Relaxed point defects in RuMg8Tl3F27N6H24 (R-3)

Each is one defect in a periodic cell, named by the atoms that it adds and removes. Nearby atoms may have rearranged, and its site needn't be the most stable one. Unless it was free, the lattice is the bulk crystal's, which may come from another functional.

One F vacancy (F26H24Mg8N6RuTl3, charge +1), loosely relaxed in r2SCAN:
68
Lattice="-4.9947 2.8837 7.0334 -4.9947 -2.8837 -7.0334 0 -5.7674 7.0334" pbc="T T T"
Tl -4.99 -2.846 -3.608
F -7.488 -1.442 -3.519
H -5.828 -5.209 -1.313
F -4.251 -4.387 -1.3
H -2.571 -2.453 -1.307
H -6.54 -1.015 -1.319
F -6.629 -2.848 -1.245
F -4.146 -1.523 -1.245
Mg -5.056 -2.889 -0.054
Ru -9.984 -0.004 0
H -8.467 -2.285 0.34
H -2.752 -0.117 0.311
H -3.801 -6.319 0.38
H -3.325 -4.817 0.946
H -7.485 -3.468 1.04
F -3.408 -3.021 1.032
H -4.247 -0.442 1.031
F -5.926 -4.284 1.149
F -5.908 -7.127 1.151
N -3.36 -5.818 1.16
N -8.309 -2.866 1.174
F -0.853 -1.563 1.208
F -5.751 -1.391 1.161
F -8.206 0.022 1.153
N -3.329 0.007 1.154
H -3.928 -5.947 2.005
H -8.128 -2.264 1.985
H -2.86 -0.408 1.964
Mg -1.897 -2.94 2.186
Mg -6.702 -5.728 2.362
Mg -6.614 0.02 2.354
F -2.478 -1.49 3.431
F -4.984 -5.776 3.458
F -2.47 -4.285 3.538
Tl -4.991 -2.883 3.515
F -7.51 -1.483 3.493
F -7.503 -4.279 3.601
F -4.998 0.009 3.572
Mg -3.367 -5.788 4.677
Mg -3.28 -0.04 4.668
Mg -8.084 -2.827 4.844
H -1.859 -3.499 5.043
H -6.053 0.179 5.026
H -7.121 -5.361 5.066
F -9.127 -4.205 5.824
N -6.652 -5.775 5.877
F -1.774 -5.789 5.877
F -4.229 -4.377 5.868
N -1.673 -2.903 5.858
F -4.056 -1.483 5.882
N -6.621 0.051 5.87
F -4.072 1.359 5.878
H -5.734 -5.326 5.999
F -6.573 -2.748 5.999
H -2.495 -2.298 5.998
H -6.656 -0.951 6.085
H -7.228 -5.65 6.719
H -1.518 -3.488 6.689
H -6.18 0.551 6.651
Mg -4.925 -2.879 7.084
F -5.835 -4.245 8.275
H -7.41 -3.315 8.337
F -3.352 -2.92 8.275
F -5.729 -1.381 8.333
H -4.153 -0.562 8.347
H -3.441 -4.754 8.351
F -7.488 -4.325 10.549
Tl -4.993 -2.925 10.64

One F vacancy (F26H24Mg8N6RuTl3, charge -1), loosely relaxed in r2SCAN:
68
Lattice="-4.9947 2.8837 7.0334 -4.9947 -2.8837 -7.0334 0 -5.7674 7.0334" pbc="T T T"
Tl -4.986 -3.205 -3.648
F -7.487 -1.443 -3.519
H -5.837 -5.178 -1.354
H -6.542 -1.019 -1.356
H -2.58 -2.467 -1.344
F -6.608 -2.854 -1.222
F -4.13 -1.496 -1.182
F -4.16 -4.294 -1.144
Mg -4.994 -2.878 -0.009
H -3.737 -6.224 0.336
H -8.505 -2.333 0.312
H -2.738 -0.101 0.333
H -7.479 -3.48 1.027
H -4.245 -0.423 1.016
F -5.944 -7.082 1.122
H -3.275 -4.772 1.053
F -0.918 -1.612 1.127
F -8.167 -0.002 1.147
N -3.34 -5.79 1.182
F -5.919 -4.273 1.158
F -3.352 -2.995 1.178
N -8.314 -2.892 1.157
F -5.73 -1.38 1.153
N -3.328 0.014 1.169
H -3.941 -5.983 1.99
H -8.155 -2.278 1.962
H -2.891 -0.439 1.978
Mg -6.695 -5.766 2.375
Mg -1.69 -2.973 2.354
Mg -6.582 0.065 2.37
F -2.566 -1.438 3.445
F -4.997 -5.75 3.464
Tl -4.989 -2.884 3.517
F -7.402 -1.429 3.469
F -7.488 1.442 3.515
F -7.413 -4.329 3.585
F -2.579 -4.338 3.563
F -4.985 -0.019 3.566
Mg -3.399 -5.832 4.661
Mg -8.292 -2.795 4.676
Mg -3.287 -0.002 4.654
H -6.039 0.215 5.042
H -7.092 -5.331 5.052
H -1.833 -3.479 5.062
N -6.641 0.022 5.849
N -6.654 -5.783 5.862
F -1.814 -5.766 5.885
F -4.252 -4.389 5.878
F -9.062 -4.157 5.904
N -1.668 -2.874 5.874
F -6.63 -2.774 5.852
F -4.063 -1.493 5.873
F -4.035 1.313 5.909
H -5.736 -5.346 6.014
H -2.498 -2.284 6.015
H -6.707 -0.995 5.978
H -7.244 -5.666 6.697
H -1.474 -3.443 6.713
H -6.247 0.456 6.695
Mg -4.986 -2.89 7.038
Ru -4.992 2.881 7.032
F -5.851 -4.272 8.212
F -5.822 -1.475 8.174
F -3.374 -2.915 8.251
H -3.44 -4.75 8.388
H -7.401 -3.301 8.373
H -4.139 -0.594 8.39
Tl -4.993 -2.562 10.681

One N vacancy (F27H24Mg8N5RuTl3, charge +1), loosely relaxed in r2SCAN:
68
Lattice="-4.9947 2.8837 7.0334 -4.9947 -2.8837 -7.0334 0 -5.7674 7.0334" pbc="T T T"
Tl -4.962 -2.762 -3.633
F -7.487 -1.45 -3.513
H -6.557 -0.997 -1.415
H -5.902 -5.213 -1.34
F -6.674 -2.879 -1.267
H -2.57 -2.486 -1.34
F -4.124 -1.561 -1.188
F -4.198 -4.392 -1.107
H -3.908 -6.398 -0.112
Mg -5.138 -2.896 -0.101
Ru -0.02 -0.055 0.08
H -8.484 -2.38 0.296
H -2.76 -0.116 0.311
H -4.253 -0.427 1.03
H -7.461 -3.484 1.063
F -0.903 -1.619 1.147
F -5.711 -1.43 1.143
F -8.215 -0.004 1.143
F -5.847 -7.107 1.154
H -2.962 -5.778 1.198
F -5.877 -4.285 1.16
F -3.288 -3.3 1.18
N -8.304 -2.905 1.164
N -3.323 -0.005 1.165
H -3.323 -4.254 1.251
H -3.669 -5.772 1.485
H -8.154 -2.25 1.937
H -2.863 -0.458 1.962
Mg -6.602 0.071 2.328
Mg -6.674 -5.733 2.396
Mg -1.483 -2.944 2.512
F -2.494 -1.482 3.429
F -7.451 -1.388 3.428
F -4.995 -5.753 3.487
F -7.475 1.446 3.525
F -7.497 -4.311 3.637
F -2.462 -4.314 3.579
F -9.901 -2.89 3.637
Tl -5.01 -2.892 3.61
F -4.993 0 3.559
Mg -3.374 -5.81 4.648
Mg -8.217 -2.705 4.61
Mg -3.309 -0.045 4.642
H -6.048 0.127 5.031
H -7.064 -5.273 5.074
H -1.906 -3.545 5.101
N -6.638 -5.774 5.863
F -1.783 -5.819 5.914
F -4.235 -4.39 5.873
N -1.731 -2.906 5.885
F -6.698 -2.79 5.918
F -4.106 -1.509 5.873
N -6.641 -0.023 5.854
F -4.104 1.32 5.919
H -5.707 -5.364 6.026
H -2.564 -2.308 5.995
H -6.722 -1.035 6.014
F -9.045 -4.082 6.167
H -7.207 -5.694 6.714
H -1.579 -3.443 6.747
H -6.213 0.418 6.676
Mg -5.001 -2.909 7.089
F -5.807 -4.292 8.244
F -3.341 -2.924 8.278
F -5.762 -1.456 8.31
H -3.426 -4.769 8.388
H -4.117 -0.627 8.381
Tl -5.009 -2.979 10.6

One N vacancy (F27H24Mg8N5RuTl3, charge -1), loosely relaxed in r2SCAN:
68
Lattice="-4.9947 2.8837 7.0334 -4.9947 -2.8837 -7.0334 0 -5.7674 7.0334" pbc="T T T"
Tl -4.985 -2.863 -3.631
F -4.998 -5.734 -3.512
F -2.512 -1.446 -3.528
H -5.8 -5.208 -1.251
H -2.579 -2.451 -1.324
H -6.55 -0.984 -1.289
F -4.214 -4.325 -1.202
F -6.601 -2.83 -1.206
F -4.136 -1.511 -1.227
Mg -4.948 -2.914 0.015
Ru -0.044 -0.022 -0.023
H -2.822 -0.176 0.31
H -8.384 -2.239 0.354
H -4.113 -6.657 1.046
H -7.424 -3.43 1.048
H -4.308 -0.472 1.046
F -6.174 -7.292 1.129
F -8.219 -0.025 1.124
H -4.277 -5.946 1.153
F -5.919 -4.287 1.163
N -8.253 -2.837 1.175
F -3.336 -2.838 1.194
F -0.883 -1.54 1.16
F -5.779 -1.404 1.162
N -3.384 -0.038 1.156
H -2.562 -5.18 1.649
H -8.106 -2.255 2.006
H -2.911 -0.476 1.952
Mg -6.682 -5.77 2.347
Mg -1.67 -2.941 2.334
Mg -6.632 0.077 2.331
F -5.065 -5.758 3.531
Tl -4.99 -2.899 3.494
F -7.5 -1.426 3.479
F -2.482 -1.422 3.469
F -2.52 1.447 3.529
F -7.493 -4.323 3.551
F -2.479 -4.277 3.613
F -5.011 -0.002 3.582
Mg -3.399 -5.794 4.611
Mg -8.337 -2.851 4.713
Mg -3.273 -0.028 4.673
H -7.097 -5.334 5.034
H -1.791 -3.478 5.061
H -6.059 0.129 5.051
F -1.811 -5.828 5.846
F -9.156 -4.313 5.757
N -6.659 -5.738 5.868
F -4.232 -4.37 5.856
N -1.645 -2.903 5.898
F -6.64 -2.787 5.855
F -4.051 -1.49 5.855
N -6.66 -0.008 5.872
F -4.053 1.365 5.864
H -5.739 -5.298 5.993
H -2.475 -2.31 6.026
H -6.773 -1.018 6.027
H -7.253 -5.568 6.689
H -1.519 -3.512 6.718
H -6.233 0.43 6.698
Mg -4.995 -2.882 7.053
H -7.494 -2.416 7.954
F -5.76 -4.324 8.215
F -3.359 -2.921 8.244
F -5.548 -1.32 8.219
H -4.102 -0.536 8.324
H -3.477 -4.799 8.35
Tl -5.006 -2.878 10.584

One Mg vacancy (F27H24Mg7N6RuTl3, charge -2), loosely relaxed in r2SCAN:
68
Lattice="-4.9947 2.8837 7.0334 -4.9947 -2.8837 -7.0334 0 -5.7674 7.0334" pbc="T T T"
Tl -5.164 -2.618 -3.726
F -5.028 -5.722 -3.5
H -6.667 -1.002 -1.517
H -2.567 -2.46 -1.346
H -5.897 -5.083 -1.177
F -4.21 -4.241 -1.212
F -6.612 -2.846 -1.233
F -4.067 -1.453 -1.211
Mg -4.955 -2.776 -0.062
H -3.861 -6.181 0.39
H -8.408 -2.474 0.363
H -2.68 -0.101 0.363
F -5.827 -7.238 1.034
H -3.316 -4.72 1.017
H -4.209 -0.294 1.031
F -5.795 -4.072 1.059
F -3.272 -2.932 1.133
F -0.826 -1.607 1.122
F -5.7 -1.296 1.105
F -8.177 -0.041 1.106
N -3.446 -5.721 1.209
H -7.36 -3.574 1.151
N -8.241 -3.017 1.219
N -3.273 0.103 1.174
H -4.084 -5.815 2.021
H -8.163 -2.379 2.018
H -2.873 -0.323 2.014
Mg -6.63 0.018 2.347
Mg -1.65 -2.94 2.381
Tl -5.148 -3.141 3.386
F -7.53 -1.41 3.445
F -4.795 -5.776 3.548
F -2.52 -1.497 3.454
F -7.437 1.432 3.508
F -2.424 -4.303 3.611
F -5.044 -0.059 3.571
F -2.606 1.219 3.624
F -7.576 -4.167 3.714
Mg -3.245 -5.78 4.67
Mg -8.41 -2.737 4.695
Mg -3.34 -0.18 4.698
H -7.056 -5.255 4.89
H -6.047 0.16 5.02
H -1.749 -3.487 5.21
N -6.676 -5.763 5.712
N -6.64 0.002 5.843
F -1.731 -5.814 5.885
H -5.72 -5.422 5.877
F -4.263 -4.414 5.865
F -9.143 -4.179 5.913
F -6.742 -2.74 5.896
F -4.131 -1.559 5.866
F -4.062 1.199 5.933
N -1.656 -2.872 6.024
H -6.739 -1.013 5.981
H -2.542 -2.373 6.159
H -7.25 -5.602 6.548
H -6.221 0.429 6.678
H -1.428 -3.414 6.885
Mg -5.1 -2.924 6.996
Ru -4.942 2.816 7.001
F -3.573 -3 8.144
F -5.96 -4.279 8.196
F -5.815 -1.456 8.234
H -3.312 -4.628 8.318
H -7.534 -3.277 8.437
H -4.043 -0.76 8.394
Tl -4.652 -2.92 10.528

One Ru vacancy (F27H24Mg8N6Tl3, charge -2), loosely relaxed in r2SCAN:
68
Lattice="-4.9947 2.8837 7.0334 -4.9947 -2.8837 -7.0334 0 -5.7674 7.0334" pbc="T T T"
Tl -4.989 -2.888 -3.992
F -7.486 -1.444 -3.522
H -5.774 -5.254 -1.319
H -2.548 -2.379 -1.324
H -6.651 -1.02 -1.325
F -4.196 -4.279 -1.225
F -6.597 -2.879 -1.227
F -4.183 -1.498 -1.226
Mg -4.993 -2.884 -0.04
H -3.7 -6.38 0.208
H -8.664 -2.255 0.211
H -2.606 -0.022 0.21
H -3.292 -4.882 0.921
H -7.57 -3.359 0.921
H -4.112 -0.413 0.916
N -3.362 -5.895 1.07
N -8.413 -2.793 1.071
N -3.199 0.033 1.068
F -5.937 -6.992 1.238
F -5.965 -4.209 1.154
F -3.36 -3.067 1.156
F -0.965 -1.647 1.238
F -5.65 -1.38 1.156
F -8.081 -0.017 1.24
H -4.023 -6.065 1.83
H -8.231 -2.136 1.833
H -2.727 -0.452 1.833
Mg -6.758 -5.682 2.382
Mg -1.686 -3.011 2.382
Mg -6.536 0.042 2.381
F -5.027 -5.736 3.459
Tl -4.996 -2.887 3.515
F -2.507 -1.488 3.462
F -7.443 -1.428 3.463
F -7.478 -4.278 3.565
F -2.54 -4.34 3.565
F -4.958 -0.034 3.564
Mg -3.452 -5.812 4.644
Mg -8.3 -2.757 4.644
Mg -3.23 -0.082 4.645
H -7.259 -5.314 5.192
H -1.753 -3.63 5.193
H -5.962 0.293 5.194
F -1.906 -5.754 5.786
F -9.02 -4.123 5.788
F -4.051 1.225 5.788
F -4.334 -4.39 5.871
F -6.624 -2.701 5.87
F -4.019 -1.563 5.869
N -6.783 -5.801 5.954
N -1.57 -2.976 5.957
N -6.622 0.125 5.955
H -5.871 -5.354 6.105
H -2.412 -2.408 6.107
H -6.693 -0.889 6.105
H -7.374 -5.75 6.814
H -1.323 -3.515 6.817
H -6.282 0.61 6.816
Mg -4.993 -2.884 7.067
F -3.386 -2.892 8.25
H -3.332 -4.747 8.343
F -5.801 -4.272 8.253
H -7.437 -3.392 8.349
F -5.79 -1.49 8.253
H -4.207 -0.516 8.349
F -7.488 -4.324 10.547
F -4.993 0 10.547
Tl -4.981 -2.885 11.016

One H vacancy (F27H23Mg8N6RuTl3, charge -1), loosely relaxed in r2SCAN:
68
Lattice="-4.9947 2.8837 7.0334 -4.9947 -2.8837 -7.0334 0 -5.7674 7.0334" pbc="T T T"
Tl -4.944 -2.802 -3.667
H -5.824 -5.166 -1.321
H -2.574 -2.472 -1.322
H -6.56 -0.978 -1.317
F -4.228 -4.299 -1.246
F -6.612 -2.814 -1.221
F -4.118 -1.501 -1.227
Mg -4.967 -2.883 -0.015
H -8.484 -2.3 0.328
H -2.759 -0.145 0.293
H -3.846 -6.209 0.507
H -7.477 -3.454 1.031
H -4.249 -0.439 1.017
F -5.999 -7.178 1.114
H -3.335 -4.803 1.123
F -5.948 -4.245 1.14
F -0.851 -1.557 1.145
F -5.748 -1.392 1.148
F -8.2 -0.03 1.13
N -3.324 -0.009 1.14
N -8.318 -2.876 1.161
F -3.321 -2.853 1.166
N -3.447 -5.787 1.339
H -2.867 -0.454 1.942
H -8.171 -2.274 1.978
Mg -6.636 -5.74 2.346
Mg -1.669 -2.936 2.348
Mg -6.602 0.027 2.347
F -7.489 -1.458 3.447
F -7.503 -4.32 3.542
F -9.984 -2.87 3.495
Tl -4.974 -2.93 3.491
F -2.472 -1.423 3.457
F -2.457 -4.278 3.611
F -4.986 -0.032 3.576
F -7.437 1.362 3.583
F -5.135 -5.762 3.655
Mg -3.377 -5.802 4.573
Mg -8.331 -2.835 4.684
Mg -3.266 -0.031 4.657
H -7.097 -5.309 5.047
H -1.811 -3.48 5.058
H -6.05 0.129 5.064
F -9.151 -4.269 5.786
F -6.622 -2.797 5.812
F -1.782 -5.802 5.855
N -6.663 -5.736 5.871
F -4.217 -4.365 5.863
N -1.65 -2.878 5.873
F -4.058 -1.484 5.871
N -6.653 -0.021 5.88
F -4.068 1.348 5.864
H -5.735 -5.311 5.99
H -2.488 -2.301 6.017
H -6.756 -1.033 6.031
H -7.244 -5.585 6.704
H -1.476 -3.458 6.705
H -6.238 0.419 6.711
Mg -5.001 -2.899 7.039
F -5.763 -4.329 8.235
F -3.35 -2.918 8.239
F -5.733 -1.436 8.231
H -3.421 -4.769 8.34
H -4.144 -0.59 8.346
H -7.502 -3.279 8.435
F -2.514 -4.331 10.526
Tl -4.991 -2.886 10.597
Ru -5.002 -2.888 14.026

One Tl vacancy (F27H24Mg8N6RuTl2, charge -1), loosely relaxed in r2SCAN:
68
Lattice="-4.9947 2.8837 7.0334 -4.9947 -2.8837 -7.0334 0 -5.7674 7.0334" pbc="T T T"
Tl -4.994 -2.889 -3.597
H -5.856 -5.182 -1.35
H -2.573 -2.48 -1.339
H -6.553 -0.991 -1.342
F -4.232 -4.323 -1.223
F -6.618 -2.826 -1.224
F -4.129 -1.508 -1.222
Mg -4.994 -2.885 0.031
H -3.758 -6.178 0.339
H -8.471 -2.32 0.333
H -2.767 -0.15 0.334
H -3.25 -4.732 1.037
H -7.46 -3.467 1.041
H -4.269 -0.453 1.037
F -5.917 -7.119 1.132
F -5.928 -4.295 1.128
F -3.303 -2.99 1.126
F -0.864 -1.567 1.136
F -5.748 -1.37 1.13
F -8.199 0.035 1.135
N -3.344 -5.748 1.175
N -8.298 -2.883 1.175
N -3.342 -0.024 1.176
H -3.947 -5.905 1.991
H -8.135 -2.272 1.983
H -2.898 -0.48 1.982
Mg -6.683 -5.709 2.366
Mg -1.705 -2.938 2.364
Mg -6.592 -0.007 2.366
F -4.986 -5.787 3.445
F -7.512 -1.436 3.447
F -2.484 -1.427 3.445
F -7.502 -4.343 3.574
F -2.476 -4.331 3.573
F -5.001 0.016 3.573
Mg -3.396 -5.761 4.654
Mg -8.278 -2.832 4.656
Mg -3.305 -0.061 4.653
H -7.089 -5.306 5.032
H -1.858 -3.487 5.032
H -6.045 0.14 5.028
N -6.649 -5.748 5.848
N -1.688 -2.885 5.846
N -6.644 -0.018 5.847
F -1.792 -5.8 5.888
F -4.241 -4.4 5.889
F -9.122 -4.2 5.886
F -6.682 -2.778 5.894
F -4.058 -1.475 5.892
F -4.067 1.347 5.888
H -5.722 -5.317 5.981
H -2.521 -2.296 5.988
H -6.733 -1.035 5.986
H -7.225 -5.605 6.685
H -1.516 -3.457 6.682
H -6.228 0.415 6.68
Mg -4.992 -2.885 6.991
Ru -4.993 2.876 7.016
F -5.858 -4.263 8.243
F -3.368 -2.941 8.245
F -5.756 -1.447 8.244
H -3.438 -4.785 8.384
H -7.417 -3.29 8.364
H -4.127 -0.589 8.373
F -7.492 -4.326 10.543
F -2.496 -4.327 10.542
F -4.992 -0.001 10.543
Tl -4.993 -2.881 10.622

One interstitial F atom (F28H24Mg8N6RuTl3, charge +1), loosely relaxed in r2SCAN:
70
Lattice="-4.9947 2.8837 7.0334 -4.9947 -2.8837 -7.0334 0 -5.7674 7.0334" pbc="T T T"
F -7.483 -1.447 -3.513
F -2.507 -1.449 -3.519
Tl -5.01 -2.667 -3.408
H -2.572 -2.563 -1.414
F -4.306 -4.337 -1.284
H -6.588 -0.944 -1.295
H -5.939 -5.155 -1.174
F -6.615 -2.776 -1.207
F -4.066 -1.458 -1.195
Mg -4.944 -2.874 0.011
H -8.296 -2.352 0.244
H -3.674 -5.998 0.34
H -2.855 -0.319 0.345
F -0.958 -1.405 0.885
H -7.361 -3.53 0.981
H -3.174 -4.594 1.133
F -5.867 -4.337 1.15
N -8.193 -2.935 1.075
F -5.789 -1.382 1.128
H -4.323 -0.464 1.109
F -5.867 -7.25 1.155
N -3.307 -5.619 1.215
F -3.288 -2.924 1.154
N -3.37 -0.08 1.191
F -8.405 -0.031 1.208
H -8.095 -2.33 1.894
H -3.962 -5.782 1.984
H -2.91 -0.523 1.994
Mg -6.726 -5.717 2.373
Mg -6.628 -0.016 2.379
Mg -1.452 -2.986 2.603
F -9.724 -1.967 2.883
F -5.038 -5.731 3.472
F -7.593 -4.342 3.535
F -2.634 -4.327 3.538
Tl -4.995 -2.886 3.517
F -7.352 -1.445 3.492
F -2.394 -1.428 3.501
F -4.952 -0.051 3.559
F -0.267 -3.774 4.146
Mg -8.532 -2.783 4.437
Mg -3.365 -5.753 4.651
Mg -3.265 -0.053 4.665
H -7.079 -5.249 5.04
H -6.023 0.015 5.046
H -1.879 -3.446 5.147
N -6.616 -5.691 5.842
F -1.613 -5.73 5.816
N -6.676 -0.143 5.818
H -5.663 -5.306 5.919
F -4.204 -4.387 5.903
F -6.695 -2.837 5.877
F -4.118 -1.441 5.884
H -6.81 -1.167 5.904
F -4.091 1.446 5.884
N -1.794 -2.838 5.965
H -2.629 -2.242 6.045
F -9.004 -4.33 6.126
H -7.125 -5.447 6.69
H -6.305 0.239 6.69
H -1.706 -3.415 6.8
Mg -5.044 -2.895 7.026
F -5.931 -4.313 8.223
F -3.362 -3.003 8.237
H -4.047 -0.617 8.221
H -3.4 -4.827 8.33
F -5.679 -1.424 8.315
H -7.412 -3.199 8.448
Tl -4.985 -3.1 10.445
Ru -4.991 -2.88 14.045

One interstitial F atom (F28H24Mg8N6RuTl3, charge -1), loosely relaxed in r2SCAN:
70
Lattice="-4.9947 2.8837 7.0334 -4.9947 -2.8837 -7.0334 0 -5.7674 7.0334" pbc="T T T"
Tl -4.995 -2.905 -3.612
F -7.396 -1.46 -3.522
H -2.581 -2.413 -1.35
H -6.53 -1.025 -1.377
H -5.73 -5.155 -1.257
F -4.188 -4.322 -1.223
F -6.609 -2.856 -1.203
F -4.123 -1.509 -1.214
Mg -4.961 -2.855 -0.014
H -3.719 -6.35 0.172
H -2.766 -0.166 0.229
H -8.451 -2.304 0.286
H -3.348 -4.849 0.857
N -3.394 -5.861 1.012
H -4.236 -0.419 0.982
H -7.485 -3.432 1.073
N -8.341 -2.869 1.135
F -0.859 -1.566 1.128
F -5.758 -1.369 1.123
F -8.209 -0.019 1.106
N -3.297 -0.023 1.096
F -5.878 -7.172 1.164
F -5.902 -4.263 1.165
F -3.339 -3.053 1.183
H -4.024 -6.026 1.799
H -8.256 -2.252 1.947
H -2.827 -0.484 1.889
Mg -6.629 0.025 2.344
Mg -6.661 -5.75 2.357
Mg -1.754 -3.157 2.478
F -2.014 -5.144 2.875
F -2.443 -1.313 3.341
F -4.936 -5.729 3.391
F -7.582 -1.467 3.416
F -7.482 -4.343 3.539
F -0.042 -2.958 3.539
Tl -5.138 -2.803 3.49
F -4.995 -0.005 3.546
F -7.573 1.236 3.569
F -2.943 -3.607 4.127
Mg -3.233 -5.643 4.462
Mg -8.346 -2.854 4.629
Mg -3.257 -0.077 4.638
H -7.087 -5.338 5.049
H -6.033 0.192 5.101
H -2.07 -3.184 5.227
N -6.629 -5.79 5.843
F -1.753 -5.764 5.796
F -9.107 -4.269 5.809
F -6.701 -2.799 5.841
F -4.07 -1.497 5.815
N -6.669 0.025 5.884
F -4.053 1.313 5.858
H -5.693 -5.356 5.978
F -4.34 -4.466 5.977
H -6.778 -0.989 6.001
N -1.583 -2.773 6.05
H -2.233 -2.117 6.476
H -7.204 -5.676 6.684
H -1.346 -3.491 6.74
H -6.28 0.424 6.752
Mg -4.987 -2.895 6.999
Ru -5.008 2.834 6.998
F -5.642 -1.366 8.068
F -5.858 -4.275 8.246
F -3.314 -2.944 8.218
H -3.372 -4.781 8.289
H -7.454 -3.298 8.315
H -4.19 -0.58 8.253
Tl -4.838 -2.969 10.61

One interstitial N atom (F27H24Mg8N7RuTl3, charge +1), loosely relaxed in r2SCAN:
70
Lattice="-4.9947 2.8837 7.0334 -4.9947 -2.8837 -7.0334 0 -5.7674 7.0334" pbc="T T T"
F -5.011 -5.715 -3.522
F -7.487 -1.425 -3.466
Tl -5.011 -2.931 -3.362
H -6.365 -0.919 -1.537
H -5.94 -5.156 -1.335
H -2.585 -2.482 -1.322
F -4.257 -4.358 -1.18
F -4.136 -1.526 -1.214
F -6.634 -2.795 -1.14
Mg -4.966 -2.918 0.067
H -3.763 -5.991 0.32
H -2.901 -0.111 0.316
H -8.434 -2.331 0.423
F -6.242 -7.128 1.017
F -7.523 -0.51 1.023
H -3.129 -4.669 1.103
H -7.477 -3.538 1.063
F -0.993 -1.41 1.086
N -3.309 -5.682 1.179
F -5.903 -4.336 1.19
F -3.254 -2.994 1.165
N -8.301 -2.946 1.226
H -4.265 -0.519 1.19
N -3.388 0.03 1.2
N -9.077 0.435 1.232
F -5.459 -1.54 1.39
H -3.932 -5.836 1.982
H -2.82 -0.31 1.978
H -8.116 -2.366 2.05
Mg -6.762 -5.728 2.385
Mg -1.689 -2.904 2.403
Mg -6.46 0.003 2.509
F -4.997 -5.839 3.405
F -7.481 -1.439 3.546
F -2.488 -1.399 3.495
F -7.499 1.399 3.515
F -7.542 -4.32 3.598
F -2.499 -4.334 3.563
Tl -4.981 -2.911 3.572
F -4.936 0.067 3.696
Mg -3.388 -5.815 4.625
Mg -8.352 -2.833 4.673
Mg -3.263 0.022 4.73
H -7.076 -5.25 5.024
H -1.938 -3.451 5.024
H -6.026 0.143 5.116
F -1.808 -5.812 5.821
N -6.523 -5.711 5.751
H -5.623 -5.218 5.842
N -1.802 -2.818 5.819
F -4.198 -4.349 5.875
F -9.365 -4.247 5.876
F -6.731 -2.838 5.91
H -2.621 -2.199 5.883
F -4.131 -1.394 5.908
H -6.801 -1.078 5.94
N -6.679 -0.059 5.878
F -4.182 1.542 6.029
H -6.999 -5.717 6.663
H -1.733 -3.357 6.687
H -6.298 0.284 6.76
Mg -5.026 -2.854 7.048
Ru -0.152 -5.668 7.087
F -5.773 -1.375 8.25
H -3.566 -4.735 8.347
F -5.845 -4.23 8.295
H -7.421 -3.314 8.34
F -3.432 -2.883 8.278
H -4.141 -0.643 8.393
Tl -5.026 -2.853 10.523

One interstitial N atom (F27H24Mg8N7RuTl3, charge +3), loosely relaxed in r2SCAN:
70
Lattice="-4.9947 2.8837 7.0334 -4.9947 -2.8837 -7.0334 0 -5.7674 7.0334" pbc="T T T"
Ru -5.019 -2.875 -6.962
N -4.398 -2.203 -5.309
F -4.983 -5.614 -3.517
F -7.359 -1.508 -3.501
Tl -5.074 -3.066 -3.254
F -4.165 -1.574 -1.365
H -5.904 -5.224 -1.296
F -4.284 -4.259 -1.332
F -6.539 -2.822 -1.32
H -2.552 -2.503 -1.348
H -6.537 -0.927 -1.302
Mg -4.991 -2.862 0.074
H -3.748 -5.967 0.293
H -8.374 -2.43 0.346
H -2.932 -0.257 0.31
F -6.183 -7.245 0.998
H -3.112 -4.579 0.976
N -3.297 -5.579 1.124
F -5.883 -4.335 1.134
H -7.428 -3.588 1.084
F -3.292 -2.871 1.149
F -0.81 -1.489 1.138
H -4.38 -0.459 1.105
N -8.256 -2.985 1.191
F -5.827 -1.384 1.178
F -8.207 -0.197 1.194
N -3.442 -0.042 1.165
H -3.927 -5.675 1.929
H -8.106 -2.373 2
H -2.945 -0.447 1.964
Mg -6.737 -5.743 2.369
Mg -1.654 -2.941 2.357
Mg -6.489 0.036 2.487
F -5.002 -5.862 3.362
F -2.465 -4.342 3.549
Tl -4.991 -2.896 3.527
F -7.578 -1.372 3.471
F -2.316 -1.359 3.459
F -7.489 1.414 3.515
F -7.523 -4.34 3.565
F -4.922 0.052 3.619
Mg -3.418 -5.81 4.54
Mg -8.296 -2.86 4.641
Mg -3.263 -0.028 4.637
H -7.072 -5.27 5.017
H -1.91 -3.472 4.993
H -5.996 0.152 5.09
N -6.561 -5.675 5.809
H -5.601 -5.289 5.81
F -4.174 -4.408 5.807
N -1.78 -2.869 5.814
F -6.687 -2.818 5.842
H -2.59 -2.236 5.885
F -4.078 -1.41 5.852
H -6.737 -1.086 5.912
N -6.638 -0.062 5.858
F -1.585 -5.814 6.011
F -9.206 -4.289 5.971
F -4.134 1.55 6.012
H -6.98 -5.385 6.688
H -1.749 -3.439 6.659
H -6.253 0.279 6.74
Mg -4.997 -2.888 7.006
F -5.934 -4.29 8.225
F -3.397 -2.974 8.249
F -5.739 -1.417 8.237
H -3.498 -4.788 8.299
H -7.413 -3.202 8.329
H -4.112 -0.666 8.351
Tl -4.993 -2.865 10.452
